Relaxed point defects in BiInSe3 (R3m)

Each is one defect in a periodic cell, named by the atoms that it adds and removes. Nearby atoms may have rearranged, and its site needn't be the most stable one. Unless it was free, the lattice is the bulk crystal's, which may come from another functional.

In in place of one Se atom (Bi10In11Se29, charge +1), relaxed in r2SCAN+rVV10:
50
Lattice="-10.1158 3.5042 0 -4.0463 -4.6723 -9.5811 -6.0695 -5.8403 9.5811" pbc="T T T"
Bi -14.182 -1.22 -9.5
Se -12.122 -2.368 -7.942
Se -8.066 -2.402 -7.949
Se -14.171 -3.495 -5.051
Se -10.08 -3.472 -5.054
Se -6.125 -3.481 -5.082
Se -12.204 0.059 -5.113
Se -8.135 -7.002 -4.957
In -10.181 -1.093 -3.858
In -12.117 -4.672 -3.809
In -6.07 -1.154 -3.757
In -14.214 -1.136 -3.804
In -16.166 -4.626 -3.645
In -8.089 -4.579 -3.645
Se -10.112 -5.851 -1.957
Se -6.048 -5.881 -1.987
Se -12.021 -2.379 -2.023
Se -4.025 -2.402 -1.997
Se -10.107 1.067 -1.975
Se -18.232 -5.875 -1.901
Se -14.157 -5.833 -1.943
Se -7.908 -2.416 -1.838
Bi -10.095 -3.516 0.023
Bi -14.011 -3.402 -0.048
Bi -12.252 -0.249 -0.008
Bi -8.113 0.028 0.006
Bi -12.116 -7.051 0.062
Bi -16.152 -6.986 0.087
Bi -8.049 -7.036 0.062
Bi -4.049 -0.064 0.068
Bi -6.078 -3.521 0.175
Se -10.098 -8.228 1.639
Se -12.118 -4.678 1.58
Se -16.089 -4.598 1.61
Se -2.081 -1.322 1.581
Se -10.152 -1.184 1.574
Se -6.085 -1.197 1.644
Se -8.09 -4.703 1.665
In -14.417 -1.01 2.778
Se -14.164 -5.819 4.532
Se -10.158 -5.764 4.526
Se -8.096 -2.34 4.522
Se -12.299 -2.217 4.487
Se -6.087 -5.827 4.631
In -8.219 -7.02 5.902
In -10.111 -3.461 5.894
In -14.175 -3.537 5.957
In -6.134 -3.478 5.995
Se -8.095 -4.716 7.638
Se -12.165 -4.634 7.621

In in place of one Se atom (Bi10In11Se29, charge +3), loosely relaxed in r2SCAN+rVV10:
50
Lattice="-10.1158 3.5042 0 -4.0463 -4.6723 -9.5811 -6.0695 -5.8403 9.5811" pbc="T T T"
Bi -14.119 -1.171 -9.503
Se -12.124 -2.363 -7.911
Se -8.043 -2.353 -7.941
Se -14.177 -3.466 -5.061
Se -10.108 -3.483 -5.055
Se -6.157 -3.511 -5.09
Se -12.221 0.054 -5.145
In -6.079 -1.177 -3.794
In -14.226 -1.124 -3.8
In -10.269 -1.122 -3.838
In -16.162 -4.596 -3.679
In -12.151 -4.608 -3.743
In -8.123 -4.613 -3.684
Se -6.072 -5.865 -2.006
Se -10.042 -5.836 -1.983
Se -12.065 -2.37 -1.989
Se -4.037 -2.369 -2.017
Se -18.195 -5.895 -1.948
Se -10.27 1.029 -1.898
Se -14.159 -5.668 -1.842
Se -7.91 -2.416 -1.832
Bi -14.164 -3.553 -0.037
Bi -10.127 -3.497 0.031
Bi -6.115 -3.482 -0.005
Bi -12.098 0.04 -0.047
Bi -16.171 -7.006 0.096
Bi -12.111 -7.038 0.063
Bi -8.072 -6.997 0.055
Bi -8.075 0.014 0.077
Bi -4.026 -0.013 0.069
Se -10.095 -8.206 1.63
Se -16.127 -4.664 1.638
Se -12.147 -4.693 1.595
Se -8.041 -4.669 1.623
Se -6.07 -1.207 1.628
Se -2.014 -1.21 1.617
Se -10.103 -1.148 1.601
In -14.174 -1.167 2.751
Se -10.16 -5.859 4.411
Se -4.105 -2.414 4.523
Se -12.146 -2.235 4.504
Se -14.22 -5.792 4.637
Se -5.992 -5.834 4.581
Se -8.162 -2.311 4.609
In -8.212 -7.027 5.827
In -10.08 -3.648 5.83
In -14.058 -3.454 5.924
In -6.128 -3.484 5.951
Se -8.084 -4.76 7.575
Se -12.064 -4.617 7.57

In in place of one Se atom (Bi10In11Se29, charge -1), loosely relaxed in r2SCAN+rVV10:
50
Lattice="-10.1158 3.5042 0 -4.0463 -4.6723 -9.5811 -6.0695 -5.8403 9.5811" pbc="T T T"
Bi -14.152 -1.162 -9.561
Se -12.128 -2.374 -7.997
Se -8.089 -2.381 -8.002
Se -14.197 -3.472 -5.072
Se -6.077 -3.468 -5.054
Se -10.079 -3.505 -5.03
Se -12.131 0.012 -5.049
In -16.201 -4.599 -3.681
In -12.158 -4.602 -3.735
In -8.055 -4.625 -3.671
In -10.111 -1.178 -3.69
In -6.045 -1.164 -3.685
In -14.174 -1.135 -3.744
Se -14.203 -5.954 -2.063
Se -10.09 -5.897 -1.953
Se -6.076 -5.891 -2
Se -18.185 -5.842 -1.959
Se -12.109 -2.379 -1.999
Se -4.008 -2.36 -1.989
Se -10.061 1.213 -2.014
Se -8.047 -2.376 -1.902
Bi -8.092 -0.001 -0.055
Bi -16.18 -7.022 0
Bi -12.132 -7.01 0.018
Bi -8.071 -7.017 0.032
Bi -10.127 -3.487 -0.016
Bi -4.042 -0.041 -0.008
Bi -14.173 -3.412 0.214
Bi -12.226 -0.079 0.341
Bi -6.003 -3.595 0.418
Se -10.115 -8.175 1.612
Se -16.189 -4.75 1.638
Se -12.108 -4.712 1.61
Se -10.036 -1.19 1.625
Se -6.085 -1.125 1.635
Se -1.991 -1.117 1.64
Se -8.165 -4.686 1.686
In -14.129 -1.185 2.404
Se -12.32 -2.239 4.448
Se -14.15 -5.87 4.534
Se -10.139 -5.768 4.538
Se -6.087 -5.79 4.492
Se -8.063 -2.262 4.49
Se -4.089 -2.325 4.512
In -10.078 -3.431 5.816
In -8.16 -7.028 5.891
In -14.245 -3.551 5.865
In -6.108 -3.473 5.872
Se -12.123 -4.68 7.569
Se -8.052 -4.694 7.599

In in place of one Se atom (Bi10In11Se29, charge -3), relaxed in r2SCAN+rVV10:
50
Lattice="-10.1158 3.5042 0 -4.0463 -4.6723 -9.5811 -6.0695 -5.8403 9.5811" pbc="T T T"
Bi -4.057 -4.677 -9.557
Se -12.124 -2.358 -7.985
Se -8.113 -2.368 -7.972
Se -14.207 -3.5 -5.069
Se -10.103 -3.514 -5.095
Se -6.055 -3.453 -5.081
Se -12.111 -0.012 -5.049
In -14.159 -1.151 -3.758
In -16.202 -4.625 -3.657
In -12.147 -4.608 -3.726
In -8.071 -4.628 -3.737
In -10.07 -1.202 -3.717
In -6.066 -1.131 -3.716
Se -14.14 -5.904 -1.957
Se -10.108 -5.923 -1.951
Se -6.118 -5.858 -2.034
Se -12.126 -2.387 -2.027
Se -8.113 -2.304 -2.032
Se -4.042 -2.329 -2.023
Se -18.209 -5.854 -1.939
Se -10.031 1.173 -1.939
Bi -16.178 -6.999 0.005
Bi -12.142 -6.981 0.035
Bi -10.08 -3.492 -0.013
Bi -8.099 -0.025 0.012
Bi -8.08 -7.001 0.051
Bi -4.07 -0.033 0.058
Bi -5.819 -3.669 0.166
Bi -14.137 -3.271 0.185
Bi -12.366 -0.115 0.248
Se -10.11 -8.173 1.627
Se -16.171 -4.697 1.599
Se -8.098 -4.68 1.59
Se -12.054 -4.648 1.597
Se -10.075 -1.243 1.604
Se -6.05 -1.209 1.6
Se -2.008 -1.161 1.627
In -14.197 -1.204 2.488
Se -14.149 -5.815 4.497
Se -6.126 -5.802 4.532
Se -4.072 -2.354 4.517
Se -8.103 -2.278 4.525
Se -10.142 -5.753 4.552
Se -12.218 -2.306 4.591
In -8.155 -7.028 5.896
In -14.256 -3.547 5.92
In -6.124 -3.469 5.879
In -10.109 -3.427 5.905
Se -12.111 -4.701 7.643
Se -8.064 -4.665 7.654

In in place of one Se atom (Bi10In11Se29, charge +2, atomic moments summing to 0.6 μB), relaxed in r2SCAN+rVV10:
50
Lattice="-10.1158 3.5042 0 -4.0463 -4.6723 -9.5811 -6.0695 -5.8403 9.5811" pbc="T T T"
Bi -14.138 -1.181 -9.512
Se -12.117 -2.364 -7.933
Se -8.056 -2.381 -7.947
Se -14.179 -3.473 -5.056
Se -10.097 -3.48 -5.054
Se -6.139 -3.489 -5.082
Se -12.215 0.059 -5.128
Se -8.136 -7.039 -5.014
In -12.142 -4.635 -3.767
In -6.077 -1.159 -3.778
In -14.22 -1.127 -3.798
In -10.237 -1.118 -3.847
In -16.162 -4.612 -3.667
In -8.107 -4.601 -3.67
Se -10.075 -5.857 -1.966
Se -6.058 -5.876 -1.998
Se -12.043 -2.382 -2.003
Se -4.027 -2.383 -2.012
Se -18.21 -5.893 -1.938
Se -14.154 -5.75 -1.894
Se -10.207 1.03 -1.918
Se -7.906 -2.416 -1.845
Bi -12.128 -0.049 -0.053
Bi -14.099 -3.494 -0.029
Bi -10.111 -3.505 0.021
Bi -6.087 -3.506 0.049
Bi -8.082 0.016 0.041
Bi -16.158 -7.005 0.083
Bi -12.112 -7.041 0.055
Bi -8.06 -7.011 0.057
Bi -4.04 -0.031 0.063
Se -10.095 -8.214 1.631
Se -12.126 -4.689 1.587
Se -8.047 -4.684 1.632
Se -16.107 -4.644 1.622
Se -2.037 -1.251 1.593
Se -10.127 -1.166 1.585
Se -6.067 -1.214 1.625
In -14.263 -1.092 2.75
Se -10.16 -5.799 4.476
Se -12.209 -2.224 4.485
Se -14.207 -5.797 4.6
Se -6.028 -5.829 4.597
Se -8.116 -2.31 4.552
In -8.206 -7.013 5.85
In -14.101 -3.478 5.933
In -10.089 -3.53 5.865
In -6.13 -3.475 5.954
Se -8.082 -4.733 7.593
Se -12.124 -4.631 7.598

In in place of one Se atom (Bi10In11Se29, charge -2, atomic moments summing to 0.7 μB), relaxed in r2SCAN+rVV10:
50
Lattice="-10.1158 3.5042 0 -4.0463 -4.6723 -9.5811 -6.0695 -5.8403 9.5811" pbc="T T T"
Bi -4.05 -4.674 -9.557
Se -12.129 -2.368 -7.988
Se -8.098 -2.37 -7.982
Se -14.2 -3.489 -5.077
Se -10.089 -3.513 -5.077
Se -6.063 -3.467 -5.07
Se -12.111 -0.006 -5.046
In -14.16 -1.146 -3.753
In -16.195 -4.615 -3.669
In -12.148 -4.605 -3.736
In -8.062 -4.627 -3.71
In -10.075 -1.198 -3.706
In -6.056 -1.15 -3.708
Se -18.19 -5.854 -1.952
Se -14.17 -5.93 -2.006
Se -10.102 -5.906 -1.952
Se -6.096 -5.879 -2.016
Se -12.119 -2.386 -2.02
Se -8.101 -2.333 -1.988
Se -4.019 -2.344 -2.006
Se -10.046 1.199 -1.979
Bi -16.177 -7.012 0.003
Bi -12.137 -6.99 0.027
Bi -8.082 -7.007 0.047
Bi -10.109 -3.492 -0.005
Bi -8.097 -0.014 -0.018
Bi -4.059 -0.032 0.027
Bi -14.163 -3.336 0.194
Bi -5.911 -3.636 0.303
Bi -12.298 -0.1 0.294
Se -10.112 -8.174 1.626
Se -16.183 -4.722 1.623
Se -12.093 -4.673 1.609
Se -8.135 -4.682 1.646
Se -10.065 -1.215 1.62
Se -6.066 -1.167 1.624
Se -2.003 -1.142 1.638
In -14.163 -1.186 2.437
Se -14.147 -5.835 4.503
Se -10.134 -5.761 4.55
Se -6.114 -5.794 4.517
Se -12.256 -2.283 4.537
Se -8.077 -2.27 4.502
Se -4.079 -2.337 4.521
In -8.154 -7.032 5.89
In -14.253 -3.548 5.894
In -6.116 -3.468 5.88
In -10.099 -3.423 5.853
Se -12.119 -4.696 7.602
Se -8.058 -4.675 7.622

One Bi vacancy (Bi18In19Se57, charge -3), relaxed in r2SCAN+rVV10:
94
Lattice="-4.0463 9.3445 -9.5811 -14.1621 3.5042 0 -4.0463 11.6807 9.5811" pbc="T T T"
Se -16.25 11.728 -7.981
Se -12.113 11.67 -7.932
Se -8.048 11.655 -7.895
Se -8.137 6.972 -4.969
Se -4.079 7.034 -5.003
Se -14.173 10.531 -4.995
Se -6.113 10.538 -4.976
Se -10.123 10.561 -4.988
Se -16.202 14.029 -5.002
Se -12.156 14.034 -5.011
Se -8.108 14.099 -4.994
Se -18.212 17.536 -5.011
In -6.083 5.801 -3.679
In -8.135 9.322 -3.677
In -16.213 9.354 -3.701
In -12.149 9.368 -3.683
In -4.078 9.366 -3.692
In -14.176 12.866 -3.691
In -10.118 12.91 -3.672
In -6.099 12.906 -3.688
In -16.2 16.369 -3.694
In -12.138 16.375 -3.694
In -8.094 16.472 -3.674
In -10.18 5.799 -3.649
Se -8.085 18.668 -1.99
Se -8.027 4.674 -1.916
Se -4.044 4.718 -1.939
Se -14.149 8.193 -1.923
Se -10.076 8.223 -1.915
Se -6.065 8.194 -1.9
Se -16.184 11.692 -1.917
Se -12.137 11.685 -1.914
Se -8.081 11.701 -1.902
Se -6.045 15.146 -1.928
Se -18.198 15.173 -1.914
Se -14.165 15.178 -1.924
Se -10.13 15.156 -1.935
Se -16.177 18.671 -1.922
Se -12.143 18.684 -1.943
Bi -1.909 3.397 0.13
Bi -10.239 3.46 0.111
Bi -6.046 3.473 0.054
Bi -12.241 6.897 0.124
Bi -8.116 6.973 0.062
Bi -4.028 6.972 0.071
Bi -14.146 10.502 0.094
Bi -10.127 10.503 0.073
Bi -6.073 10.515 0.077
Bi -16.176 14.024 0.094
Bi -12.113 14.049 0.085
Bi -8.09 14.064 0.072
Bi -14.131 17.54 0.094
Bi -18.208 17.564 0.079
Bi -10.056 17.683 0.131
Bi -16.151 21.035 0.074
Bi -11.971 20.993 0.137
Bi -20.247 21.175 0.114
Se -14.153 5.737 1.609
Se -10.044 19.894 1.648
Se -10.134 5.809 1.676
Se -6.066 5.809 1.658
Se -16.175 9.332 1.666
Se -12.129 9.336 1.667
Se -8.103 9.326 1.66
Se -4.045 9.34 1.667
Se -14.148 12.85 1.674
Se -10.11 12.87 1.672
Se -6.072 12.871 1.668
Se -16.171 16.36 1.674
Se -12.114 16.361 1.666
Se -8.081 16.399 1.682
Se -18.195 19.871 1.65
Se -14.135 19.86 1.661
Se -6.098 8.195 4.54
Se -16.16 11.699 4.538
Se -8.092 11.667 4.538
Se -18.19 15.207 4.544
Se -6.051 15.221 4.537
Se -10.126 8.183 4.574
Se -12.137 11.671 4.562
Se -14.12 15.159 4.57
Se -10.052 15.155 4.571
Se -16.189 18.727 4.571
In -14.173 10.526 5.881
In -10.104 10.532 5.88
In -6.047 10.538 5.879
In -16.179 14.035 5.889
In -12.085 14.008 5.892
In -8.004 13.982 5.911
In -18.209 17.532 5.891
Se -14.143 12.834 7.646
Se -10.135 12.848 7.631
Se -6.085 12.869 7.582
Se -16.131 16.375 7.598

In in place of one Bi atom (Bi18In20Se57, charge -2), relaxed in r2SCAN+rVV10:
95
Lattice="-4.0463 9.3445 -9.5811 -14.1621 3.5042 0 -4.0463 11.6807 9.5811" pbc="T T T"
Se -16.205 11.69 -7.992
Se -12.118 11.662 -7.933
Se -8.052 11.658 -7.912
Se -8.124 6.989 -5.001
Se -4.067 7.027 -5.024
Se -14.174 10.538 -5.018
Se -10.122 10.545 -5.019
Se -6.097 10.528 -5.007
Se -16.206 14.026 -5.035
Se -12.152 14.033 -5.034
Se -8.103 14.063 -5.01
Se -18.219 17.524 -5.034
In -10.182 5.804 -3.701
In -6.082 5.827 -3.71
In -8.124 9.336 -3.705
In -16.203 9.362 -3.717
In -12.15 9.359 -3.721
In -4.067 9.362 -3.714
In -14.177 12.874 -3.718
In -10.126 12.888 -3.702
In -6.09 12.883 -3.707
In -16.204 16.361 -3.716
In -12.147 16.369 -3.721
In -8.102 16.44 -3.725
Se -8.096 18.655 -1.98
Se -8.032 4.656 -1.923
Se -4.039 4.707 -1.932
Se -14.146 8.19 -1.942
Se -10.092 8.241 -1.925
Se -6.067 8.179 -1.931
Se -16.19 11.681 -1.941
Se -12.137 11.685 -1.943
Se -8.083 11.692 -1.93
Se -18.207 15.171 -1.94
Se -14.167 15.172 -1.947
Se -10.134 15.156 -1.938
Se -6.04 15.159 -1.941
Se -16.186 18.664 -1.938
Se -12.156 18.665 -1.936
Bi -6.049 3.497 0.036
Bi -8.093 6.994 0.045
Bi -10.134 3.48 0.076
Bi -1.983 3.485 0.091
Bi -12.161 6.986 0.079
Bi -4.038 7 0.058
Bi -14.16 10.515 0.064
Bi -10.111 10.506 0.05
Bi -6.067 10.514 0.067
Bi -16.179 14.021 0.075
Bi -12.122 14.026 0.059
Bi -8.092 14.035 0.052
Bi -18.211 17.526 0.061
Bi -14.147 17.518 0.078
Bi -10.095 17.561 0.086
Bi -16.162 21.021 0.061
Bi -12.087 21.012 0.09
Bi -20.217 21.059 0.076
Se -14.144 5.79 1.589
Se -6.07 5.829 1.649
Se -10.057 19.876 1.598
Se -10.118 5.822 1.656
Se -8.093 9.326 1.651
Se -4.046 9.35 1.666
Se -16.177 9.355 1.667
Se -12.142 9.352 1.654
Se -14.158 12.842 1.655
Se -6.083 12.848 1.66
Se -10.106 12.878 1.658
Se -16.182 16.343 1.668
Se -12.132 16.351 1.661
Se -8.081 16.372 1.663
Se -18.2 19.849 1.654
Se -14.129 19.835 1.664
Se -6.109 8.194 4.517
Se -8.097 11.649 4.533
Se -16.153 11.701 4.529
Se -14.135 15.14 4.541
Se -6.051 15.232 4.521
Se -16.204 18.728 4.523
Se -10.134 8.176 4.557
Se -12.132 11.669 4.557
Se -18.212 15.209 4.566
Se -10.077 15.168 4.57
In -16.18 14.027 5.85
In -14.168 10.517 5.863
In -10.113 10.519 5.871
In -6.07 10.516 5.865
In -12.112 14.009 5.87
In -8.027 13.99 5.869
In -18.213 17.56 5.852
Se -10.137 12.835 7.644
Se -6.098 12.882 7.595
Se -16.156 16.359 7.622
Se -14.13 12.826 7.651
In -18.187 15.183 9.461
